Relaxed structures: amorphous Zn60Ge23W17 oxide

A learned potential made each cell by melting and quenching, and DFT then relaxed it at 0 K.

A cell of the glass, with its volume free (Ge9O63W7Zn24), relaxed in r2SCAN+rVV10:
103
Lattice="11.1904 0 0 0 11.1904 0 0 0 11.1904" pbc="T T T"
O 6.899 10.339 0.024
Ge 5.339 4.333 0.066
O 2.856 0.856 0.205
O 2.094 3.224 0.22
Ge 7.516 8.675 0.23
O 2.697 6.774 0.418
Zn 1.15 7.771 0.801
O 4.683 2.936 0.94
W 4.374 7.553 0.942
O 3.853 9.241 0.93
O 0.279 9.448 0.875
O 5.168 5.58 1.246
Zn 7.416 0.598 1.252
O 6.355 7.948 1.342
Ge 9.847 7.008 1.446
O 8.922 8.561 1.394
W 1.16 1.531 1.46
O 0.012 2.825 1.774
Zn 2.792 3.861 1.907
O 8.798 5.689 1.889
Zn 6.972 6.224 2.097
Zn 9.733 3.923 2.443
O 0.091 7.264 2.423
Zn 10.295 10.1 2.443
O 0.602 0.262 2.516
O 8.849 0.257 2.512
O 2.651 1.979 2.536
Zn 4.752 2.131 2.805
O 4.382 7.281 2.836
O 6.42 1.048 2.894
O 2.823 5.29 3.044
O 8.171 3.096 3.263
Zn 1.051 5.884 3.465
Ge 8.21 1.39 3.741
O 6.303 5.61 3.737
O 2.195 9.505 3.663
O 10.937 4.599 3.752
Ge 4.481 5.548 3.781
O 4.57 3.742 4.088
O 10.591 9.479 4.333
Zn 5.937 0.024 4.645
O 9.95 1.562 4.564
Zn 7.446 4.339 4.601
Zn 4.824 8.187 4.576
Zn 3.075 11.067 4.611
O 4.297 1.418 4.723
W 1.028 8.901 4.847
O 4.629 9.973 4.855
O 1.274 7.131 4.971
O 6.939 7.96 4.952
O 1.434 0.668 5.305
O 7.506 0.892 5.321
O 4.217 6.456 5.312
Zn 10.868 4.379 5.569
W 11.042 1.168 5.918
W 4.675 2.847 5.921
O 8.944 4.406 5.944
O 6.346 3.582 6.047
O 1.594 9.463 6.443
Zn 2.736 6.183 6.464
O 1.121 5.125 6.608
O 3.408 3.83 6.704
W 7.12 7.763 6.69
O 0.1 2.699 6.825
O 10.287 0.037 7.043
Zn 7.103 1.644 7.117
O 5.092 1.638 7.177
O 8.495 8.746 7.193
O 7.203 6.008 7.295
O 5.63 8.466 7.294
Ge 8.397 4.698 7.57
Zn 1.661 3.644 7.83
Zn 0.166 6.076 7.939
O 11.026 7.865 8.204
Zn 1.553 8.639 8.218
Zn 8.987 10.361 8.198
O 2.971 7.193 8.262
O 7.287 0.121 8.358
O 7.9 3.133 8.358
O 9.592 5.362 8.624
Zn 4.542 8.278 8.833
O 2.467 2.196 8.869
O 1.144 4.921 9.317
Zn 9.706 7.813 9.521
O 4.866 10.12 9.468
Ge 6.204 0.11 9.747
O 1.677 9.854 9.724
Zn 2.763 5.862 9.77
O 9.875 9.947 9.839
O 4.967 1.451 9.901
O 4.093 4.245 9.975
O 7.858 7.866 9.958
Ge 8.043 3.048 10.2
Zn 10.696 4.758 10.307
W 3.388 2.334 10.362
O 4.956 7.264 10.422
Ge 0.198 10.374 10.574
Zn 3.337 10.364 10.591
O 7.399 1.498 10.703
O 6.955 4.373 10.654
O 9.543 3.408 10.936
O 0.301 0.871 11.044
O 10.62 6.692 11.06

A cell of the glass, with its volume free (Ge9O59W6Zn23), relaxed in r2SCAN+rVV10:
97
Lattice="10.7909 0 0 0 10.7909 0 0 0 10.7909" pbc="T T T"
O 9.715 7.383 0.078
Zn 9.361 5.529 0.326
O 4.212 8.388 0.274
O 1.489 0.31 0.427
O 5.997 6.409 0.557
O 4.219 1.025 0.725
Ge 6.265 4.72 0.681
O 7.957 4.351 0.775
O 3.632 5.304 0.755
O 6.715 1.787 1.034
Zn 2.014 4.269 0.996
O 9.337 10.308 1.047
W 4.263 6.966 1.324
Zn 0.805 7.181 1.258
O 0.365 5.243 1.414
Zn 7.624 0.171 1.486
O 2.611 7.158 2.143
O 6.083 10.07 2.24
Ge 4.716 0.358 2.343
Zn 1.823 1.136 2.286
O 2.707 2.934 2.324
Zn 7.62 2.96 2.278
O 5.675 4.066 2.279
O 0.507 8.639 2.54
Ge 10.074 9.875 2.596
O 5.105 7.308 2.93
O 3.164 10.551 2.901
O 8.563 1.418 3.119
Ge 4.254 3.312 3.08
Zn 10.54 4.852 3.107
O 0.183 0.531 3.192
Zn 2.356 8.832 3.153
O 8.537 4.351 3.301
O 4.986 1.733 3.486
Zn 6.68 8.683 3.586
O 8.818 9.231 3.652
O 0.046 3.19 4.217
O 3.903 4.545 4.339
O 7.402 6.86 4.266
W 9.783 1.744 4.484
O 10.029 6.018 4.566
Zn 4.288 6.651 4.59
W 7.959 5.264 4.758
O 2.872 7.944 4.781
Zn 9.783 7.95 4.879
O 6.516 4.301 5.133
O 5.783 9.419 5.104
O 2.585 2.387 5.457
O 8.531 2.454 5.53
Zn 4.556 10.704 5.71
O 10.5 0.698 5.824
Ge 3.055 3.979 5.879
Zn 0.057 4.791 5.912
O 0.42 8.846 5.912
O 1.895 5.284 6.064
O 5.285 6.55 6.22
Ge 2.136 8.721 6.168
O 2.752 10.376 6.216
Zn 1.573 1.121 6.432
Zn 5.855 3.165 6.543
O 8.757 5.042 6.467
O 8.655 8.226 6.521
Zn 7.036 9.232 6.478
O 5.537 1.223 6.699
O 4.271 4.064 7.143
Zn 9.838 9.826 7.069
O 10.777 3.314 7.279
Zn 8.844 3.212 7.364
O 8.036 10.716 7.356
Zn 8.803 6.667 7.627
O 2.628 7.825 7.594
Ge 6.821 1.018 7.904
Zn 1.747 6.12 7.906
W 5.556 6.881 7.944
O 7.178 2.763 8.024
O 10.647 6.796 8.144
O 5.729 8.638 8.06
O 1.555 1.429 8.421
O 7.12 6.155 8.441
O 1.922 4.446 8.831
O 4.236 6.262 9.005
O 10.455 9.562 8.958
Zn 3.853 4.208 9.11
W 0.376 3.249 9.152
O 3.23 10.274 9.217
O 3.98 2.133 9.39
Zn 3.141 8.349 9.42
O 6.273 0.606 9.518
Ge 10.715 7.908 9.513
O 10.033 1.86 9.559
O 10.059 4.538 9.604
W 2.585 0.969 9.857
O 5.534 3.7 10.24
O 1.508 7.686 10.245
Zn 10.359 0.149 10.327
Ge 5.519 1.873 10.491
O 1.534 2.771 10.607

A cell of the glass, with its volume free (Ge9O62W7Zn23), relaxed in r2SCAN+rVV10:
101
Lattice="11.2271 0 0 0 11.2271 0 0 0 11.2271" pbc="T T T"
O 0.507 8.887 0.05
O 0.843 5.98 0.092
Ge 0.354 2.2 0.233
O 7.58 2.848 0.192
O 3.606 11.197 0.285
Ge 5.9 2.922 0.658
O 6.321 7.532 0.711
O 7.029 10.539 0.728
Ge 1.26 7.519 0.838
O 2.876 8.155 0.86
O 5.594 4.615 0.974
O 10.739 3.456 1.107
Zn 8.806 3.932 1.183
Zn 5.237 11.135 1.241
O 0.356 0.803 1.394
O 8.601 8.396 1.66
Zn 0.111 5.152 1.795
O 9.314 5.7 1.885
O 5.782 1.75 2.05
O 5.076 9.59 2.463
O 0.867 6.999 2.565
Zn 3.476 8.624 2.575
O 7.753 3.424 2.75
Zn 5.269 5.409 2.73
W 8.435 7.063 2.814
O 2.286 10.502 2.933
W 0.791 0.146 3.023
O 1.592 4.645 3.191
O 3.753 6.584 3.222
O 10.835 9.972 3.233
O 2.112 1.837 3.278
O 4.19 3.783 3.257
O 6.853 6.343 3.267
O 8.545 0.926 3.442
W 7.098 1.953 3.49
Ge 6.034 9.699 3.911
O 7.622 9.033 3.954
W 2.153 6.207 4.065
Zn 9.01 10.388 4.079
O 6.016 0.242 4.181
W 2.815 3.186 4.212
O 9.572 7.242 4.165
O 2.316 8.337 4.245
Zn 0.008 8.27 4.263
O 0.075 0.9 4.541
O 6.719 2.749 5.024
O 5.023 8.97 5.186
O 2.956 5.028 5.279
O 0.855 6.519 5.338
O 3.804 2.4 5.528
O 1.162 3.211 5.5
Ge 3.31 9.053 5.577
Zn 4.721 0.488 5.653
Ge 0.064 1.882 6.008
O 3.077 10.749 5.975
O 8.918 10.825 6.01
O 10.996 8.949 6.103
O 9.657 2.301 6.442
Zn 5.52 2.955 6.526
O 2.734 8.047 6.839
O 5.972 1.065 6.911
Zn 1.613 4.623 6.853
Zn 7.948 0.961 6.993
O 8.396 5.171 7.018
Ge 9.615 9.578 7.005
Zn 0.863 7.641 7.079
O 0.803 0.976 7.274
O 8.423 8.297 7.277
Zn 9.377 6.652 7.595
O 5.129 7.319 7.602
Zn 2.541 0.228 7.727
Zn 9.829 3.781 7.656
O 2.298 5.968 8.146
O 5.978 3.756 8.158
O 0.35 4.191 8.192
Zn 6.819 7.953 8.276
Ge 7.404 4.713 8.449
O 10.947 7.119 8.563
W 3.651 7.174 8.6
O 10.258 10.085 8.553
O 3.806 1.318 8.683
O 7.633 0.905 8.889
Zn 5.785 1.455 8.88
Zn 0.006 0.434 8.971
O 8.728 3.875 9.271
O 7.091 6.193 9.337
O 3.047 8.688 9.307
Zn 0.678 5.557 9.456
O 1.808 0.062 9.678
O 6.207 9.137 9.702
Zn 10.525 8.616 9.829
Zn 8.593 2.035 9.979
O 4.192 6.287 10.033
O 10.495 1.669 10.218
O 8.717 8.45 10.344
Ge 3.164 1.253 10.352
O 4.897 2.157 10.695
Zn 2.416 9.746 10.83
Zn 5.886 5.993 10.86
O 2.031 2.504 11.04
W 7.213 8.916 11.178

A cell of the glass, with its volume free (Ge9O63W7Zn24), relaxed in r2SCAN+rVV10:
103
Lattice="11.0764 0 0 0 11.0764 0 0 0 11.0764" pbc="T T T"
O 3.101 0.305 0.08
O 10.823 5.24 0.172
Zn 7.055 1.794 0.304
O 5.992 0.187 0.643
Zn 9.718 0.632 0.624
O 7.873 4.981 0.703
Zn 1.335 11.03 0.741
O 10.132 7.898 0.846
Zn 7.353 9.857 0.838
O 5.046 4.556 1.134
Zn 9.461 6.044 1.193
Ge 4.383 0.201 1.285
O 1.555 3.672 1.302
O 0.195 1.223 1.699
Zn 4.763 7.901 1.688
Ge 6.651 4.299 1.779
Zn 3.17 4.755 1.836
O 8.831 10.522 1.892
O 2.77 6.934 1.984
O 6.964 8.336 1.985
O 1.142 9.44 2.007
O 6.982 2.618 2.105
O 4.229 9.779 2.2
O 4.091 1.669 2.28
Ge 0.63 2.734 2.447
Zn 10.121 9.072 2.363
O 8.891 6.634 2.91
W 1.866 8.121 3.018
O 10.428 3.73 3.245
W 7.19 7.095 3.304
O 6.761 5.151 3.362
O 5.232 7.082 3.355
O 3.54 4.137 3.652
O 1.72 2.254 3.758
O 0.565 7.275 3.823
Zn 6.947 1.798 3.872
Zn 8.403 10.398 3.859
Zn 4.928 9.97 4.014
W 3.741 2.143 4.079
O 9.907 9.386 4.238
O 6.679 10.951 4.21
Zn 4.803 5.377 4.314
O 2.858 8.821 4.302
O 3.752 0.422 4.561
O 5.362 2.637 4.626
O 8.636 2.094 4.772
Ge 9.607 3.577 4.826
O 7.446 7.875 4.866
Zn 10.342 8.033 5.419
Zn 1.068 2.256 5.6
O 8.643 4.871 5.575
O 0.862 0.307 5.789
O 5.12 9.248 5.849
O 2.955 2.339 6.065
O 4.874 6.284 6.051
O 10.62 3.126 6.195
Zn 3.297 9.107 6.197
Zn 6.472 10.493 6.261
Zn 6.256 7.607 6.459
O 10.536 6.587 6.623
Zn 8.828 1.697 6.724
O 6.928 1.109 6.829
O 2.665 4.859 6.826
O 2.276 7.637 6.784
Ge 9.102 5.691 7.117
Ge 3.466 6.383 7.088
O 0.061 9.135 7.155
O 5.202 3.47 7.307
O 7.941 9.566 7.264
Ge 3.404 3.391 7.376
W 0.433 10.856 7.414
O 7.847 6.87 7.479
O 10.085 0.767 7.891
Zn 0.685 7.231 8.018
W 6.143 2.166 8.199
O 7.913 2.752 8.235
O 4.963 0.779 8.363
O 5.966 8.346 8.378
O 1.916 11.07 8.395
O 9.27 4.897 8.695
O 3.843 6.748 8.746
W 7.918 8.653 8.814
O 1.055 5.431 8.905
O 3.108 2.998 9.061
O 9.707 8.137 9.158
Zn 3.293 0.988 9.34
Zn 9.534 2.942 9.366
O 5.854 5.332 9.432
Ge 5.514 7.069 9.579
O 0.384 2.869 9.837
Zn 7.758 5.339 9.832
O 1.219 8.01 9.84
O 5.91 2.624 9.994
O 7.829 9.966 10.009
O 7.294 7.334 10.163
Zn 4.564 4.168 10.304
W 1.059 4.442 10.376
Zn 2.763 7.083 10.438
Ge 10.8 8.644 10.493
O 10.94 10.383 10.662
O 8.814 1.962 10.807
O 2.818 5.118 10.863
O 4.555 7.73 10.925

A cell of the glass, with its volume free (Ge9O59W6Zn23), relaxed in r2SCAN+rVV10:
97
Lattice="10.5889 0 0 0 10.5889 0 0 0 10.5889" pbc="T T T"
O 5.408 0.771 0.134
O 8.05 5.766 0.094
O 0.192 5.768 0.213
O 10.24 9.307 0.337
W 5.949 2.622 0.53
O 5.372 4.368 0.6
O 5.151 8.158 0.899
Zn 10.499 3.539 1.046
O 2.37 9.562 1.007
W 1.808 0.736 1.131
O 7.619 10.202 1.125
O 3.068 2.012 1.215
O 2.843 6.139 1.478
O 0.133 1.395 1.553
Zn 5.727 9.828 1.584
Zn 3.398 8.076 1.706
W 8.242 5.747 1.846
O 8.719 7.604 1.901
O 8.784 3.989 2.034
Zn 4.6 5.339 2.051
O 6.257 2.348 2.293
O 0.952 3.858 2.635
O 6.608 5.679 2.695
Zn 1.337 5.711 2.905
Zn 2.553 2.786 3.015
O 5.064 0.258 3.115
O 1.023 7.712 3.062
O 1.965 0.59 3.184
O 9.73 5.907 3.202
Ge 9.881 7.784 3.303
Zn 10.507 0.815 3.441
O 4.014 4.088 3.379
O 9.632 9.684 3.431
O 3.79 8.257 3.644
O 7.988 0.813 3.697
O 6.872 8.672 3.679
Ge 6.244 1.307 3.909
Zn 9.821 3.921 3.86
Zn 3.432 10.228 3.988
Zn 6.486 4.451 4.317
Zn 5.45 7.585 4.411
Zn 2.271 7.623 4.616
W 8.052 9.669 4.577
O 10.407 2.262 4.747
O 2.145 5.657 4.754
O 5.914 2.68 4.946
O 9.03 7.901 4.918
O 5.06 5.726 5.024
O 2.642 2.828 5.061
O 8.318 4.402 5.067
Ge 3.475 4.555 5.054
O 6.529 0.013 5.407
Ge 1.169 2.229 5.859
O 3.779 9.986 5.904
O 1.149 8.086 6.122
O 1.264 0.492 6.207
O 6.111 7.61 6.35
O 8.715 9.913 6.35
Zn 9.811 8.327 6.73
Zn 5.5 9.415 6.707
Ge 8.193 4.306 6.814
O 4.019 4.417 6.806
Zn 5.358 2.945 6.855
Ge 5.253 6.096 6.909
O 3.549 7.109 6.902
Zn 7.846 0.877 7.111
O 6.49 4.648 7.092
Ge 2.643 10.509 7.111
O 8.593 2.681 7.394
O 1.069 2.964 7.398
W 1.92 7.321 7.636
O 6.08 1.376 7.663
O 1.383 5.659 7.691
O 9.162 5.418 7.753
O 3.366 1.205 8.105
O 2.245 9.249 8.242
Zn 0.099 4.372 8.296
O 10.541 7.86 8.449
O 5.19 9.654 8.619
O 5.211 6.274 8.713
Ge 4.974 0.837 8.935
O 8.635 0.331 9.102
Zn 1.962 2.55 9.116
Zn 9.062 2.234 9.279
Zn 4.462 4.644 9.342
Zn 9.336 6.607 9.406
O 4.845 2.695 9.464
O 2.326 7.242 9.606
Zn 5.54 7.962 9.632
O 7.788 8.201 9.586
O 0.009 3.155 9.801
O 1.493 0.793 9.933
O 2.61 4.337 9.85
Zn 1.245 9.041 9.902
O 7.535 2.716 10.403
W 8.576 9.612 10.367
Ge 1.91 5.784 10.555

A cell of the glass, with its volume free (Ge9O63W7Zn24), relaxed in r2SCAN+rVV10:
103
Lattice="11.078 0 0 0 11.078 0 0 0 11.078" pbc="T T T"
O 3.659 10.569 0.034
O 6.473 10.975 0.107
Ge 6.808 4.288 0.161
Ge 7.232 9.356 0.161
Zn 10.029 4.767 0.444
O 2.357 5.402 0.607
O 8.832 1.842 0.693
Zn 3.643 8.605 0.725
O 1.622 8.773 0.781
O 8.207 5.056 0.913
O 1.679 2.896 1.326
O 5.986 3.31 1.349
Zn 4.874 10.868 1.563
O 7.735 8.674 1.666
O 9.836 10.752 2.138
O 11.052 4.889 2.16
W 1.842 5.159 2.263
O 4.633 9.114 2.301
W 9.125 1.27 2.377
O 7.211 1.068 2.546
O 4.51 1.352 2.607
Zn 2.755 2.114 2.637
Zn 7.88 5.794 2.599
Zn 1.275 8.548 2.642
Ge 5.973 2.315 2.775
O 10.442 2.467 2.806
Zn 9.206 8.982 2.841
O 2.154 6.773 2.897
Zn 6.051 8.161 2.919
O 2.881 4.076 3.307
O 10.683 7.962 3.468
O 1.734 10.169 3.594
O 8.705 4.364 3.69
Ge 10.417 4.033 3.804
O 6.902 6.766 3.758
O 6.044 3.164 4.277
O 7.972 9.345 4.318
O 8.852 1.124 4.352
O 0.416 5.345 4.508
O 2.413 1.687 4.601
Ge 10.751 6.941 4.94
Ge 8.001 10.857 5.144
W 2.241 11.006 5.074
Zn 3.365 3.679 5.201
Zn 7.487 4.363 5.169
O 10.704 3.05 5.29
O 4.181 5.435 5.485
O 9.176 6.605 5.519
Zn 7.652 7.702 5.47
O 6.374 0.175 5.643
O 3.755 10.296 5.584
O 5.643 7.852 5.876
Zn 6.171 2.053 5.981
O 0.88 7.588 6.064
Zn 9.384 1.837 6.371
O 1.032 10.677 6.362
O 4.45 2.674 6.525
O 9.102 10.967 6.52
O 7.804 2.921 6.617
O 6.614 5.259 6.632
Zn 5.45 9.779 6.562
O 2.038 4.099 6.73
W 5.067 6.353 6.727
Ge 0.364 3.599 6.824
Zn 1.865 6.126 6.98
O 7.687 8.989 7.196
O 10.647 5.079 7.332
O 3.488 7.127 7.396
Zn 0.553 8.978 7.454
O 10.777 2.267 7.718
O 2.48 1.464 7.884
Zn 7.5 4.172 8.09
O 10.004 7.778 8.15
W 3.715 2.739 8.238
Zn 0.707 0.732 8.329
O 4.89 9.753 8.342
W 8.667 10.021 8.296
O 4.179 4.609 8.361
O 5.939 6.781 8.456
O 10.449 10.346 8.486
Zn 3.394 8.67 8.593
O 7.753 0.404 8.751
O 1.224 6.205 8.916
W 10.261 6.175 8.856
O 8.642 5.446 9.031
O 1.632 9.157 9.094
O 4.926 1.823 9.157
O 2.523 3.323 9.732
Zn 2.835 5.329 9.708
Zn 4.903 11.015 9.707
O 7.141 3.308 9.844
Ge 5.355 6.92 10.045
O 8.436 9.194 9.989
O 3.622 7.263 10.213
O 0.878 1 10.322
O 10.939 3.737 10.278
Zn 7.524 1.464 10.373
Zn 1.139 7.654 10.373
Ge 1.167 2.688 10.732
O 10.494 6.581 10.657
Zn 1.759 10.441 10.722
O 5.839 8.36 10.89
O 5.604 5.54 11.074
